Relaxed structures: V(110) on BaO(001) (rock salt structure)

The metal film is strained to fit the substrate, and the learned potential PET-MAD placed it. DFT then relaxed the substrate's upper half and the film's two nearest planes, with the rest of the film rigid.

The substrate's slab alone (24 Ba and 24 O atoms), relaxed in r2SCAN+rVV10:
48
Lattice="7.8033 0 0 0 15.6065 0 0 0 25.7865" pbc="T T F"
Ba 1.949 1.947 5.5
Ba 5.851 1.947 5.5
Ba 1.949 5.848 5.5
Ba 5.851 5.848 5.5
Ba 1.949 9.75 5.5
Ba 5.851 9.75 5.5
Ba 1.949 13.652 5.5
Ba 5.851 13.652 5.5
O 3.875 3.886 5.596
O 7.777 3.886 5.596
O 3.875 7.787 5.596
O 7.777 7.787 5.596
O 3.875 11.689 5.596
O 7.777 11.689 5.596
O 3.875 15.59 5.596
O 7.777 15.59 5.596
Ba 0 0 8.231
Ba 3.902 0 8.231
O 1.951 1.951 8.231
O 5.852 1.951 8.231
Ba 0 3.902 8.231
Ba 3.902 3.902 8.231
O 1.951 5.852 8.231
O 5.852 5.852 8.231
Ba 0 7.803 8.231
Ba 3.902 7.803 8.231
O 1.951 9.754 8.231
O 5.852 9.754 8.231
Ba 0 11.705 8.231
Ba 3.902 11.705 8.231
O 1.951 13.656 8.231
O 5.852 13.656 8.231
O 0.023 0.006 10.861
O 3.924 0.006 10.861
O 0.023 3.908 10.861
O 3.924 3.908 10.861
O 0.023 7.81 10.861
O 3.924 7.81 10.861
O 0.023 11.711 10.861
O 3.924 11.711 10.861
Ba 1.948 1.951 10.954
Ba 5.849 1.951 10.954
Ba 1.948 5.853 10.954
Ba 5.849 5.853 10.954
Ba 1.948 9.755 10.954
Ba 5.849 9.755 10.954
Ba 1.948 13.656 10.954
Ba 5.849 13.656 10.954

The strained film alone (76 V atoms), relaxed in r2SCAN+rVV10:
76
Lattice="7.8033 0 0 0 15.6065 0 0 0 25.7865" pbc="T T F"
V 5.254 0.115 13.481
V 0.325 0.936 13.481
V 3.2 1.758 13.481
V 6.075 2.579 13.481
V 1.147 3.4 13.481
V 4.022 4.222 13.481
V 6.896 5.043 13.481
V 1.968 5.865 13.481
V 4.843 6.686 13.481
V 7.718 7.507 13.481
V 2.789 8.329 13.481
V 5.664 9.15 13.481
V 0.736 9.972 13.481
V 3.611 10.793 13.481
V 6.486 11.614 13.481
V 1.557 12.436 13.481
V 4.432 13.257 13.481
V 7.307 14.079 13.481
V 2.379 14.9 13.481
V 6.69 0.525 15.421
V 1.762 1.346 15.421
V 4.637 2.168 15.421
V 7.512 2.989 15.421
V 2.583 3.811 15.421
V 5.458 4.632 15.421
V 0.53 5.453 15.421
V 3.405 6.275 15.421
V 6.279 7.096 15.421
V 1.351 7.917 15.421
V 4.226 8.739 15.421
V 7.101 9.56 15.421
V 2.173 10.382 15.421
V 5.047 11.203 15.421
V 0.119 12.024 15.421
V 2.994 12.846 15.421
V 5.869 13.667 15.421
V 0.94 14.489 15.421
V 3.815 15.31 15.421
V 5.253 0.113 17.462
V 0.325 0.935 17.462
V 3.2 1.756 17.462
V 6.075 2.578 17.462
V 1.146 3.399 17.462
V 4.021 4.221 17.462
V 6.896 5.042 17.462
V 1.968 5.863 17.462
V 4.842 6.685 17.462
V 7.717 7.506 17.462
V 2.789 8.328 17.462
V 5.664 9.149 17.462
V 0.735 9.97 17.462
V 3.61 10.792 17.462
V 6.485 11.613 17.462
V 1.557 12.434 17.462
V 4.432 13.256 17.462
V 7.307 14.077 17.462
V 2.378 14.899 17.462
V 6.69 0.524 19.567
V 1.762 1.345 19.567
V 4.637 2.167 19.567
V 7.512 2.988 19.567
V 2.584 3.81 19.567
V 5.458 4.631 19.567
V 0.53 5.452 19.567
V 3.405 6.274 19.567
V 6.28 7.095 19.567
V 1.351 7.917 19.567
V 4.226 8.738 19.567
V 7.101 9.559 19.567
V 2.173 10.381 19.567
V 5.048 11.202 19.567
V 0.119 12.024 19.567
V 2.994 12.845 19.567
V 5.869 13.666 19.567
V 0.941 14.488 19.567
V 3.816 15.309 19.567
